Relaxed surfaces of H21Li21Pd16 (I4/mmm)

Miller indices refer to the conventional cell with roughly a = 3.0 Å, c = 128.9 Å. A slab's termination, or an adsorbate's site, needn't be the most stable one. Unless it was free, the lattice is the bulk crystal's, which may come from another functional.

A (001) slab (21 H, 21 Li and 16 Pd atoms), relaxed in r2SCAN:
58
Lattice="2.9844 0 0 0 2.9844 0 0 0 76.7708" pbc="T T F"
H 0 0 7.12
Li 1.492 1.492 7.321
Pd 0 0 8.807
Li 1.492 1.492 10.361
H 0 0 10.49
H 1.492 1.492 12.349
Li 0 0 12.503
Pd 1.492 1.492 14.037
Li 0 0 15.616
H 1.492 1.492 15.716
H 0 0 17.605
Li 1.492 1.492 17.774
Pd 0 0 19.314
H 0 0 21.023
Li 1.492 1.492 21.067
Pd 0 0 22.776
H 0 0 24.51
Li 1.492 1.492 24.516
Pd 0 0 26.247
H 0 0 27.988
Li 1.492 1.492 27.98
Pd 0 0 29.718
H 0 0 31.451
Li 1.492 1.492 31.451
Pd 0 0 33.184
H 0 0 34.916
Li 1.492 1.492 34.918
Pd 0 0 36.651
H 0 0 38.385
Li 1.492 1.492 38.385
Pd 0 0 40.12
H 0 0 41.855
Li 1.492 1.492 41.853
Pd 0 0 43.587
H 0 0 45.32
Li 1.492 1.492 45.32
Pd 0 0 47.053
H 0 0 48.783
Li 1.492 1.492 48.791
Pd 0 0 50.524
H 0 0 52.261
Li 1.492 1.492 52.255
Pd 0 0 53.995
H 0 0 55.748
Li 1.492 1.492 55.704
Pd 0 0 57.456
Li 1.492 1.492 58.997
H 0 0 59.166
H 1.492 1.492 61.055
Li 0 0 61.154
Pd 1.492 1.492 62.734
Li 0 0 64.268
H 1.492 1.492 64.422
H 0 0 66.281
Li 1.492 1.492 66.41
Pd 0 0 67.964
Li 1.492 1.492 69.45
H 0 0 69.651

A (110) slab (105 H, 105 Li and 80 Pd atoms), relaxed in r2SCAN:
290
Lattice="4.2206 0 0 -2.1103 64.3365 0 0 0 22.7211" pbc="T T F"
Li 0 25.903 6.94
Li 2.11 28 6.939
Li 2.11 31.122 6.936
Li 0 33.214 6.936
Li 0 36.337 6.939
Li 2.11 38.434 6.94
Li 2.11 20.642 7.027
H 0 20.743 7.039
H 2.11 22.661 6.987
Li 0 22.763 6.978
H 2.11 26.019 6.965
H 0 27.887 6.964
Pd 0 29.564 7.042
H 0 31.239 6.964
H 2.11 33.097 6.964
Pd 2.11 34.773 7.042
H 2.11 36.449 6.964
H 0 38.318 6.965
Li 2.11 41.574 6.978
H 0 41.676 6.987
H 2.11 43.594 7.039
Li 0 43.695 7.027
H 0 17.347 7.115
Li 2.11 17.326 7.114
Pd 2.11 24.341 7.053
Pd 0 39.996 7.053
Li 0 47.01 7.114
H 2.11 46.989 7.115
H 0 0 7.211
Li 2.11 0 7.186
H 0 3.478 7.202
Li 2.11 3.474 7.178
H 0 6.949 7.198
Li 2.11 6.954 7.175
H 0 10.422 7.22
Li 2.11 10.43 7.201
H 0 13.9 7.236
Li 2.11 13.889 7.207
Pd 0 19.065 7.169
Pd 2.11 45.272 7.169
Li 0 50.448 7.207
H 2.11 50.437 7.236
Li 0 53.907 7.201
H 2.11 53.915 7.22
Li 0 57.382 7.175
H 2.11 57.387 7.198
Li 0 60.862 7.178
H 2.11 60.858 7.202
Pd 0 1.739 7.312
Pd 0 5.214 7.31
Pd 0 8.687 7.318
Pd 0 12.161 7.333
Pd 0 15.625 7.296
Pd 2.11 48.711 7.296
Pd 2.11 52.176 7.333
Pd 2.11 55.65 7.318
Pd 2.11 59.122 7.31
Pd 2.11 62.597 7.312
H 2.11 27.888 9.149
H 2.11 31.251 9.15
H 0 33.085 9.15
H 0 36.449 9.149
Pd 2.11 19.143 9.229
Li 0 20.67 9.202
H 2.11 20.848 9.198
H 0 22.691 9.166
Li 2.11 22.824 9.174
Pd 0 24.372 9.166
Li 2.11 25.89 9.153
H 0 26.056 9.15
Li 0 28.038 9.154
Pd 2.11 29.569 9.159
Li 0 31.094 9.153
Li 2.11 33.242 9.153
Pd 0 34.767 9.159
Li 2.11 36.298 9.154
H 2.11 38.28 9.15
Li 0 38.447 9.153
Pd 2.11 39.964 9.166
Li 0 41.512 9.174
H 2.11 41.646 9.166
H 0 43.489 9.198
Li 2.11 43.666 9.202
Pd 0 45.193 9.229
Li 0 0 9.291
H 2.11 0 9.313
Pd 2.11 1.74 9.302
Li 0 3.476 9.29
H 2.11 3.481 9.311
Pd 2.11 5.216 9.3
Li 0 6.952 9.291
H 2.11 6.951 9.311
Pd 2.11 8.69 9.306
Li 0 10.432 9.3
H 2.11 10.425 9.32
Pd 2.11 12.178 9.318
Li 0 13.92 9.303
H 2.11 13.931 9.328
Pd 2.11 15.671 9.298
Li 0 17.394 9.257
H 2.11 17.434 9.281
H 0 46.902 9.281
Li 2.11 46.942 9.257
Pd 0 48.665 9.298
H 0 50.406 9.328
Li 2.11 50.417 9.303
Pd 0 52.158 9.318
H 0 53.912 9.32
Li 2.11 53.904 9.3
Pd 0 55.647 9.306
H 0 57.385 9.311
Li 2.11 57.385 9.291
Pd 0 59.121 9.3
H 0 60.856 9.311
Li 2.11 60.86 9.29
Pd 0 62.597 9.302
H 0 0 11.361
Li 2.11 0 11.361
Pd 0 1.739 11.361
H 0 3.478 11.361
Li 2.11 3.479 11.361
Pd 0 5.217 11.361
H 0 6.957 11.361
Li 2.11 6.951 11.361
Pd 0 8.694 11.361
H 0 10.433 11.361
Li 2.11 10.434 11.361
Pd 0 12.184 11.361
H 0 13.934 11.361
Li 2.11 13.934 11.361
Pd 0 15.678 11.361
H 0 17.44 11.361
Li 2.11 17.416 11.361
Pd 0 19.152 11.361
Li 2.11 20.689 11.361
H 0 20.853 11.361
H 2.11 22.705 11.361
Li 0 22.839 11.361
Pd 2.11 24.384 11.361
Li 0 25.896 11.361
H 2.11 26.066 11.361
H 0 27.892 11.361
Li 2.11 28.045 11.361
Pd 0 29.572 11.361
Li 2.11 31.092 11.361
H 0 31.252 11.361
H 2.11 33.084 11.361
Li 0 33.245 11.361
Pd 2.11 34.765 11.361
Li 0 36.291 11.361
H 2.11 36.444 11.361
H 0 38.271 11.361
Li 2.11 38.441 11.361
Pd 0 39.953 11.361
Li 2.11 41.497 11.361
H 0 41.631 11.361
H 2.11 43.483 11.361
Li 0 43.647 11.361
Pd 2.11 45.184 11.361
Li 0 46.921 11.361
H 2.11 46.897 11.361
Pd 2.11 48.658 11.361
Li 0 50.403 11.361
H 2.11 50.402 11.361
Pd 2.11 52.152 11.361
Li 0 53.903 11.361
H 2.11 53.903 11.361
Pd 2.11 55.643 11.361
Li 0 57.386 11.361
H 2.11 57.38 11.361
Pd 2.11 59.12 11.361
Li 0 60.858 11.361
H 2.11 60.858 11.361
Pd 2.11 62.597 11.361
Li 0 0 13.43
H 2.11 0 13.408
Pd 2.11 1.74 13.419
Li 0 3.476 13.431
H 2.11 3.481 13.41
Pd 2.11 5.216 13.421
Li 0 6.952 13.43
H 2.11 6.951 13.41
Pd 2.11 8.69 13.415
Li 0 10.432 13.421
H 2.11 10.425 13.401
Pd 2.11 12.178 13.403
Li 0 13.92 13.418
H 2.11 13.931 13.394
Pd 2.11 15.671 13.423
H 2.11 17.434 13.441
H 0 46.902 13.441
Pd 0 48.665 13.423
H 0 50.406 13.394
Li 2.11 50.417 13.418
Pd 0 52.158 13.403
H 0 53.912 13.401
Li 2.11 53.904 13.421
Pd 0 55.647 13.415
H 0 57.385 13.41
Li 2.11 57.385 13.43
Pd 0 59.121 13.421
H 0 60.856 13.41
Li 2.11 60.86 13.431
Pd 0 62.597 13.419
Li 0 17.394 13.464
Pd 2.11 19.143 13.492
Li 0 20.67 13.519
H 2.11 20.848 13.523
Li 2.11 22.824 13.547
Li 0 41.512 13.547
H 0 43.489 13.523
Li 2.11 43.666 13.519
Pd 0 45.193 13.492
Li 2.11 46.942 13.464
H 0 22.691 13.555
Pd 0 24.372 13.555
Li 2.11 25.89 13.568
H 0 26.056 13.571
H 2.11 27.888 13.573
Li 0 28.038 13.567
Pd 2.11 29.569 13.563
Li 0 31.094 13.568
H 2.11 31.251 13.571
H 0 33.085 13.571
Li 2.11 33.242 13.568
Pd 0 34.767 13.563
Li 2.11 36.298 13.567
H 0 36.449 13.573
H 2.11 38.28 13.571
Li 0 38.447 13.568
Pd 2.11 39.964 13.555
H 2.11 41.646 13.555
Pd 0 1.739 15.409
Pd 0 5.214 15.412
Pd 0 8.687 15.403
Pd 0 12.161 15.388
Pd 0 15.625 15.425
Pd 2.11 48.711 15.425
Pd 2.11 52.176 15.388
Pd 2.11 55.65 15.403
Pd 2.11 59.122 15.412
Pd 2.11 62.597 15.409
H 0 0 15.51
Li 2.11 0 15.535
H 0 3.478 15.519
Li 2.11 3.474 15.543
H 0 6.949 15.523
Li 2.11 6.954 15.546
H 0 10.422 15.501
Li 2.11 10.43 15.52
H 0 13.9 15.486
Li 2.11 13.889 15.514
Li 0 50.448 15.514
H 2.11 50.437 15.486
Li 0 53.907 15.52
H 2.11 53.915 15.501
Li 0 57.382 15.546
H 2.11 57.387 15.523
Li 0 60.862 15.543
H 2.11 60.858 15.519
H 0 17.347 15.606
Li 2.11 17.326 15.607
Pd 0 19.065 15.552
Pd 2.11 45.272 15.552
Li 0 47.01 15.607
H 2.11 46.989 15.606
Li 2.11 20.642 15.694
H 0 20.743 15.682
H 2.11 22.661 15.734
Li 0 22.763 15.743
Pd 2.11 24.341 15.668
Pd 0 29.564 15.679
Pd 2.11 34.773 15.679
Pd 0 39.996 15.668
Li 2.11 41.574 15.743
H 0 41.676 15.734
H 2.11 43.594 15.682
Li 0 43.695 15.694
Li 0 25.903 15.781
H 2.11 26.019 15.756
H 0 27.887 15.757
Li 2.11 28 15.782
Li 2.11 31.122 15.786
H 0 31.239 15.757
H 2.11 33.097 15.757
Li 0 33.214 15.786
Li 0 36.337 15.782
H 2.11 36.449 15.757
H 0 38.318 15.756
Li 2.11 38.434 15.781

A (114) slab (105 H, 105 Li and 80 Pd atoms), relaxed in r2SCAN:
290
Lattice="4.2206 0 0 2.1103 64.4748 0 0 0 25.4242" pbc="T T F"
H 2.11 46.981 6.6
Li 4.221 43.891 6.969
Li 4.221 46.925 7.097
H 2.11 43.75 7.164
Pd 2.11 45.406 7.331
H 4.221 22.408 7.516
Li 2.11 22.578 7.494
Pd 2.11 48.288 7.727
Li 4.221 50.047 7.744
Pd 4.221 24.053 7.767
Li 2.11 25.589 7.819
H 4.221 25.73 7.875
H 2.11 50.026 7.928
H 2.11 27.529 8.008
Li 4.221 27.647 7.976
Pd 2.11 51.755 8.014
H 2.11 53.489 7.975
Li 4.221 53.494 7.972
Pd 2.11 29.19 8.211
Li 4.221 30.744 8.226
Pd 2.11 55.215 8.193
H 2.11 56.952 8.182
Li 4.221 56.95 8.154
H 2.11 30.865 8.261
Li 4.221 60.416 8.338
H 4.221 32.698 8.414
Li 2.11 32.821 8.393
Pd 2.11 58.678 8.383
H 2.11 60.417 8.364
Li 4.221 63.882 8.533
Pd 4.221 34.36 8.631
Pd 2.11 62.141 8.571
H 2.11 63.88 8.556
Li 2.11 2.876 8.722
H 4.221 2.873 8.747
Li 2.11 35.923 8.654
H 4.221 36.034 8.693
Pd 4.221 1.133 8.759
H 2.11 37.87 8.83
Li 4.221 37.997 8.825
Pd 4.221 4.604 8.95
H 4.221 6.345 8.939
Li 2.11 6.35 8.914
Pd 2.11 39.535 9.044
Li 2.11 9.824 9.133
Li 4.221 41.09 9.14
H 2.11 41.208 9.106
Li 2.11 43.249 9.092
Pd 4.221 8.077 9.153
H 4.221 9.821 9.155
H 4.221 43.074 9.157
Pd 4.221 11.551 9.372
Li 2.11 13.286 9.355
H 4.221 13.299 9.378
Pd 4.221 44.775 9.387
Li 2.11 16.738 9.541
H 4.221 16.751 9.543
Pd 4.221 15.019 9.571
Li 4.221 22.196 9.641
Li 2.11 46.502 9.617
H 4.221 46.452 9.564
Pd 4.221 18.467 9.709
H 4.221 20.149 9.691
H 2.11 22.084 9.685
Pd 4.221 48.172 9.738
Li 2.11 20.019 9.768
Pd 2.11 23.772 9.871
Li 2.11 49.917 9.897
H 4.221 49.889 9.92
Li 4.221 25.32 10.006
H 2.11 25.453 10.025
Pd 4.221 51.631 9.993
Li 2.11 53.37 10.08
H 4.221 53.366 10.091
H 4.221 27.328 10.175
Li 2.11 27.476 10.181
Pd 4.221 55.104 10.182
Pd 4.221 29.005 10.316
Li 2.11 56.831 10.266
H 4.221 56.84 10.286
Li 2.11 30.528 10.433
H 4.221 30.682 10.441
Pd 4.221 58.567 10.371
Li 2.11 60.298 10.456
H 4.221 60.298 10.476
H 2.11 32.509 10.591
Li 4.221 32.664 10.604
Pd 4.221 62.028 10.56
Li 2.11 63.765 10.645
Pd 2.11 1.022 10.747
Pd 2.11 34.185 10.739
H 4.221 63.759 10.663
H 2.11 2.758 10.849
Li 4.221 2.757 10.83
Pd 2.11 4.491 10.935
Li 4.221 35.711 10.86
H 2.11 35.861 10.87
H 2.11 6.226 11.041
Li 4.221 6.223 11.02
H 4.221 37.682 11.029
Li 2.11 37.855 11.042
Pd 2.11 7.959 11.136
H 2.11 9.689 11.249
Li 4.221 9.694 11.228
Pd 4.221 39.358 11.169
Li 2.11 40.905 11.27
H 4.221 41.036 11.278
Pd 2.11 11.437 11.352
Li 4.221 13.178 11.445
H 2.11 42.869 11.403
Li 4.221 43.045 11.378
H 2.11 13.184 11.464
Pd 2.11 44.558 11.513
Pd 2.11 14.924 11.57
H 2.11 16.686 11.709
Li 4.221 16.653 11.672
H 2.11 46.268 11.654
Li 4.221 46.303 11.661
Pd 2.11 18.395 11.79
Pd 2.11 48.029 11.81
Li 4.221 19.929 11.86
H 2.11 20.102 11.859
H 4.221 21.945 11.933
H 2.11 49.763 11.945
Li 4.221 49.763 11.928
Li 2.11 22.08 11.958
Pd 2.11 51.507 12.042
Pd 4.221 23.616 12.053
Li 4.221 53.246 12.131
H 2.11 53.256 12.135
Li 2.11 25.133 12.182
H 4.221 25.297 12.191
Pd 2.11 54.983 12.236
H 2.11 56.714 12.335
Li 4.221 56.715 12.333
H 2.11 27.14 12.357
Li 4.221 27.289 12.37
Pd 2.11 58.446 12.43
Pd 2.11 28.816 12.499
H 2.11 60.177 12.527
Li 4.221 60.179 12.528
Li 4.221 30.335 12.626
H 2.11 30.492 12.638
Pd 2.11 61.911 12.62
H 2.11 63.646 12.712
Li 4.221 63.646 12.712
Pd 4.221 0.906 12.805
H 4.221 32.325 12.786
Li 2.11 32.482 12.798
Li 2.11 2.638 12.896
H 4.221 2.641 12.897
Pd 4.221 34.001 12.926
Pd 4.221 4.371 12.994
Li 2.11 6.102 13.091
H 4.221 6.103 13.089
Li 2.11 35.529 13.054
H 4.221 35.677 13.067
Pd 4.221 7.834 13.188
H 2.11 37.52 13.234
Li 4.221 37.684 13.242
Li 2.11 9.572 13.293
H 4.221 9.561 13.289
Pd 4.221 11.31 13.383
Pd 2.11 39.201 13.371
Li 2.11 13.055 13.496
H 4.221 13.054 13.479
Li 4.221 40.737 13.466
H 2.11 40.872 13.491
Pd 4.221 14.788 13.614
H 4.221 42.715 13.565
Li 2.11 42.888 13.564
Pd 4.221 44.422 13.635
H 4.221 46.131 13.715
Li 2.11 16.514 13.764
H 4.221 16.549 13.77
Li 2.11 46.164 13.752
Pd 4.221 18.259 13.911
Pd 4.221 47.893 13.854
Li 2.11 19.772 14.046
H 4.221 19.949 14.021
Li 2.11 49.639 13.98
H 4.221 49.633 13.96
H 2.11 21.781 14.146
Pd 4.221 51.38 14.073
Li 4.221 21.912 14.154
Li 2.11 53.123 14.196
H 4.221 53.128 14.175
Pd 2.11 23.459 14.255
Pd 4.221 54.858 14.289
Li 4.221 24.962 14.383
H 2.11 25.135 14.395
Li 2.11 56.594 14.404
H 4.221 56.591 14.383
Pd 4.221 58.326 14.489
H 4.221 26.956 14.554
Li 2.11 27.106 14.564
Li 2.11 60.06 14.594
H 4.221 60.059 14.575
Pd 4.221 28.632 14.685
Pd 4.221 61.795 14.677
Li 2.11 30.153 14.821
H 4.221 30.308 14.834
Li 2.11 63.527 14.779
H 4.221 63.533 14.761
Pd 2.11 0.789 14.864
H 2.11 2.519 14.949
Li 4.221 2.519 14.968
H 2.11 32.135 14.984
Li 4.221 32.289 14.991
Pd 2.11 4.25 15.053
H 2.11 5.977 15.138
Pd 2.11 33.812 15.109
Li 4.221 5.986 15.159
Pd 2.11 7.713 15.243
Li 4.221 35.341 15.243
H 2.11 35.489 15.25
Li 4.221 9.447 15.344
H 2.11 9.451 15.333
Pd 2.11 11.186 15.432
H 4.221 37.364 15.399
Li 2.11 37.497 15.419
H 2.11 12.928 15.505
Li 4.221 12.9 15.527
Pd 4.221 39.046 15.554
Pd 2.11 14.645 15.687
H 4.221 40.733 15.739
H 2.11 42.669 15.733
Li 4.221 42.798 15.657
Pd 2.11 44.35 15.715
Li 4.221 16.316 15.807
Li 2.11 40.621 15.783
H 2.11 16.365 15.86
H 2.11 46.066 15.881
Li 4.221 46.079 15.884
Pd 2.11 47.798 15.853
Pd 2.11 18.042 16.038
H 2.11 49.518 16.047
Li 4.221 49.531 16.069
Pd 2.11 51.266 16.052
Li 4.221 19.568 16.333
H 2.11 19.743 16.267
H 4.221 21.609 16.318
Li 2.11 21.727 16.284
H 2.11 52.997 16.269
Li 4.221 52.993 16.291
Pd 2.11 54.74 16.271
Pd 4.221 23.282 16.381
H 2.11 56.472 16.485
Li 4.221 56.467 16.51
Pd 2.11 58.213 16.475
Li 2.11 24.82 16.599
H 4.221 24.948 16.594
H 2.11 26.783 16.731
H 2.11 59.944 16.677
Li 4.221 59.941 16.702
Pd 2.11 61.684 16.665
Li 4.221 26.894 16.771
Pd 2.11 28.457 16.794
Pd 4.221 0.676 16.854
H 2.11 63.412 16.868
Li 4.221 63.41 16.892
Pd 4.221 4.139 17.041
Li 4.221 29.996 17.031
H 2.11 30.119 17.01
Li 2.11 2.401 17.086
H 4.221 2.4 17.06
H 4.221 5.865 17.242
Pd 4.221 7.602 17.231
H 4.221 31.952 17.163
Li 2.11 32.073 17.199
Pd 4.221 33.627 17.213
Li 2.11 5.867 17.27
H 4.221 9.328 17.45
Pd 4.221 11.062 17.41
Li 2.11 35.17 17.448
H 4.221 35.288 17.416
Li 2.11 9.323 17.452
H 4.221 12.791 17.496
H 2.11 37.087 17.549
Li 4.221 37.228 17.605
Li 2.11 12.77 17.68
Pd 4.221 14.529 17.697
Pd 2.11 38.764 17.658
Li 4.221 40.239 17.93
H 2.11 40.409 17.908
Pd 4.221 17.411 18.094
Li 2.11 15.892 18.328
H 4.221 19.067 18.261
Li 2.11 18.926 18.455
H 4.221 15.836 18.824

A (116) slab (105 H, 105 Li and 80 Pd atoms), relaxed in r2SCAN with the first 126 atoms held:
290
Lattice="4.2206 0 0 0 64.6472 0 0 0 26.7515" pbc="T T F"
Li 0 40.336 11.146
Li 2.11 19.275 11.194
H 0 19.445 11.211
H 2.11 40.435 11.156
H 0 42.309 11.34
Li 0 63.201 11.276
H 2.11 63.201 11.276
Pd 2.11 0.28 11.446
H 2.11 21.319 11.395
Li 0 21.418 11.405
Li 2.11 42.479 11.357
Pd 0 44.01 11.508
Li 0 2.005 11.615
H 2.11 2.007 11.615
Pd 2.11 22.99 11.56
Li 0 24.516 11.71
H 2.11 24.668 11.725
H 0 45.71 11.675
Li 2.11 45.757 11.68
Pd 2.11 3.731 11.785
Pd 0 47.457 11.847
H 0 26.509 11.906
Li 2.11 26.64 11.919
Li 0 5.456 11.955
H 2.11 5.455 11.955
H 0 49.184 12.017
Li 2.11 49.191 12.017
Pd 2.11 7.179 12.124
Pd 0 28.182 12.071
Li 2.11 29.714 12.221
H 0 29.855 12.235
Pd 0 50.913 12.187
Li 0 8.909 12.295
H 2.11 8.9 12.294
H 2.11 31.692 12.416
Li 0 31.833 12.43
H 0 52.647 12.358
Li 2.11 52.638 12.357
Pd 2.11 10.634 12.464
Pd 0 54.368 12.527
Li 0 12.357 12.634
H 2.11 12.363 12.635
Pd 2.11 33.366 12.581
Li 0 34.907 12.732
H 2.11 35.038 12.745
H 0 56.092 12.697
Li 2.11 56.092 12.697
Pd 2.11 14.09 12.804
H 0 36.879 12.926
Li 2.11 37.031 12.941
Pd 0 57.817 12.866
Li 0 15.791 12.972
H 2.11 15.837 12.976
H 0 59.54 13.036
Li 2.11 59.543 13.036
Pd 2.11 17.537 13.144
Pd 0 38.557 13.092
Li 2.11 40.129 13.246
Pd 0 61.267 13.206
Li 0 19.068 13.294
H 2.11 19.238 13.311
H 0 40.228 13.256
H 2.11 42.102 13.44
H 0 62.994 13.376
Li 2.11 62.994 13.376
Pd 0 0.073 13.546
H 0 21.113 13.495
Li 2.11 21.211 13.505
Li 0 42.272 13.457
Pd 2.11 43.804 13.608
H 0 1.801 13.716
Li 2.11 1.798 13.715
Pd 0 22.783 13.66
Li 2.11 24.309 13.81
H 0 24.461 13.825
Li 0 45.55 13.78
H 2.11 45.503 13.775
Pd 0 3.524 13.885
Pd 2.11 47.251 13.947
H 2.11 26.302 14.006
Li 0 26.434 14.019
H 0 5.248 14.055
Li 2.11 5.249 14.055
Li 0 48.984 14.118
H 2.11 48.977 14.117
Pd 0 6.973 14.225
Pd 2.11 27.975 14.171
Li 0 29.507 14.322
H 2.11 29.649 14.335
Pd 2.11 50.706 14.287
H 0 8.693 14.394
Li 2.11 8.703 14.395
H 0 31.485 14.516
Li 2.11 31.627 14.53
Li 0 52.431 14.457
H 2.11 52.441 14.458
Pd 0 10.428 14.565
Pd 2.11 54.161 14.627
H 0 12.157 14.735
Li 2.11 12.15 14.734
Pd 0 33.159 14.681
Li 2.11 34.7 14.833
H 0 34.832 14.845
Li 0 55.885 14.797
H 2.11 55.886 14.797
Pd 0 13.883 14.905
H 2.11 36.673 15.027
Li 0 36.825 15.042
Pd 2.11 57.61 14.966
H 0 15.631 15.076
Li 2.11 15.584 15.072
Li 0 59.336 15.136
H 2.11 59.333 15.136
Pd 0 17.33 15.244
Pd 2.11 38.351 15.192
Li 0 39.923 15.346
Pd 2.11 61.061 15.306
Li 2.11 18.862 15.394
H 0 19.032 15.411
H 2.11 40.021 15.356
H 0 41.896 15.541
Li 0 62.787 15.476
H 2.11 62.787 15.476
H 2.11 20.906 15.596
Li 0 21.005 15.605
Li 2.11 42.066 15.557
H 0 46.553 6.636
Li 2.11 43.445 6.948
H 0 43.311 7.131
Li 2.11 46.483 7.135
Pd 0 44.961 7.329
Pd 0 47.845 7.781
Li 2.11 49.602 7.847
H 0 49.577 8.024
Pd 0 51.306 8.177
H 0 53.041 8.207
Li 2.11 53.049 8.204
H 0 37.529 8.466
Li 2.11 37.713 8.465
Pd 0 54.758 8.495
Li 2.11 56.496 8.53
H 0 56.494 8.556
Pd 0 39.158 8.819
Pd 0 58.21 8.83
H 0 59.946 8.884
Li 2.11 59.948 8.857
Li 2.11 40.667 9.039
H 0 40.819 9.039
H 2.11 42.602 9.117
Li 0 42.775 9.054
Pd 0 61.66 9.148
H 0 21.645 9.209
Li 2.11 21.836 9.155
H 0 63.399 9.188
Li 2.11 63.399 9.172
Pd 2.11 44.286 9.385
Pd 0 0.468 9.466
H 0 2.204 9.531
Li 2.11 2.21 9.505
Pd 0 23.285 9.47
Li 2.11 24.824 9.517
H 0 24.962 9.587
Li 0 45.999 9.633
H 2.11 45.957 9.585
H 2.11 26.754 9.741
Li 0 26.871 9.707
Pd 0 3.922 9.807
Li 2.11 5.664 9.841
Pd 2.11 47.667 9.787
H 0 5.657 9.867
Pd 2.11 28.41 9.979
Li 0 29.963 10.005
Li 0 49.404 9.99
H 2.11 49.377 10.008
Pd 0 7.375 10.148
H 2.11 30.084 10.061
Pd 2.11 51.114 10.146
H 0 9.113 10.215
Li 2.11 9.116 10.19
H 0 31.916 10.212
Li 2.11 32.038 10.205
Li 0 52.845 10.306
H 2.11 52.842 10.316
Pd 0 10.832 10.491
Li 2.11 12.562 10.534
Pd 0 33.574 10.476
Pd 2.11 54.572 10.478
H 0 12.578 10.566
Li 2.11 35.104 10.609
H 0 35.244 10.59
H 2.11 37.095 10.645
Li 0 37.239 10.59
Li 0 56.292 10.635
H 2.11 56.301 10.655
Pd 0 14.292 10.81
H 0 16.037 10.825
Li 2.11 16.001 10.841
Pd 2.11 58.023 10.813
Pd 2.11 38.765 10.921
H 2.11 59.747 10.993
Li 0 59.75 10.97
Pd 0 17.748 11.096
Pd 2.11 61.473 11.138
Pd 2.11 64.515 15.613
Pd 0 43.593 15.655
Li 0 1.592 15.782
H 2.11 1.595 15.759
Pd 2.11 22.573 15.805
Pd 2.11 3.32 15.939
H 0 45.304 15.925
Li 2.11 45.34 15.911
Pd 0 47.048 15.942
Li 0 24.072 16
H 2.11 24.241 16.015
H 2.11 5.042 16.097
Li 0 5.051 16.117
H 0 26.052 16.193
Li 2.11 26.203 16.203
H 0 48.763 16.185
Li 2.11 48.779 16.217
Pd 2.11 6.772 16.274
Pd 0 27.726 16.344
Pd 0 50.509 16.26
Li 0 8.499 16.446
H 2.11 8.503 16.435
Li 2.11 29.245 16.519
H 0 29.399 16.511
H 0 52.228 16.537
Pd 2.11 10.233 16.605
Li 2.11 52.225 16.561
Pd 0 53.966 16.604
H 2.11 11.972 16.743
H 2.11 31.244 16.688
Li 0 31.389 16.72
Li 0 11.943 16.762
Pd 2.11 32.917 16.88
H 0 55.683 16.884
Li 2.11 55.677 16.91
Pd 0 57.419 16.945
Pd 2.11 13.685 16.964
Li 0 15.353 17.118
H 2.11 34.588 17.118
H 0 36.386 17.127
Li 2.11 36.556 17.131
H 2.11 15.401 17.171
Li 0 34.459 17.172
H 0 59.137 17.22
Li 2.11 59.131 17.247
Pd 0 38.057 17.292
Pd 0 60.873 17.285
Pd 2.11 17.077 17.369
H 2.11 18.772 17.637
Li 2.11 39.506 17.607
H 0 39.693 17.585
H 0 62.591 17.563
Li 2.11 62.59 17.579
Pd 0 64.329 17.603
Li 0 18.591 17.698
Li 2.11 20.749 17.736
H 0 20.635 17.759
H 0 1.397 17.867
Li 2.11 1.394 17.894
Pd 0 3.134 17.921
Pd 0 22.304 17.9
Li 2.11 4.848 18.222
H 0 4.85 18.196
Li 2.11 23.844 18.193
H 0 23.962 18.188
Pd 0 6.587 18.256
H 2.11 25.805 18.37
Li 0 25.924 18.4
Pd 2.11 27.479 18.447
H 0 8.306 18.542
Li 2.11 8.297 18.546
Pd 0 10.043 18.573
H 0 11.773 18.728
Li 0 29.013 18.716
H 2.11 29.135 18.677
H 0 30.913 18.844
Li 2.11 11.747 18.901
Li 2.11 31.062 18.907
Pd 0 13.507 18.969
Pd 0 32.584 18.997
Li 2.11 34.047 19.308
H 0 34.219 19.292
Pd 0 16.399 19.42
Li 2.11 14.873 19.606
H 0 18.049 19.621
Li 2.11 17.904 19.809
H 0 14.805 20.108
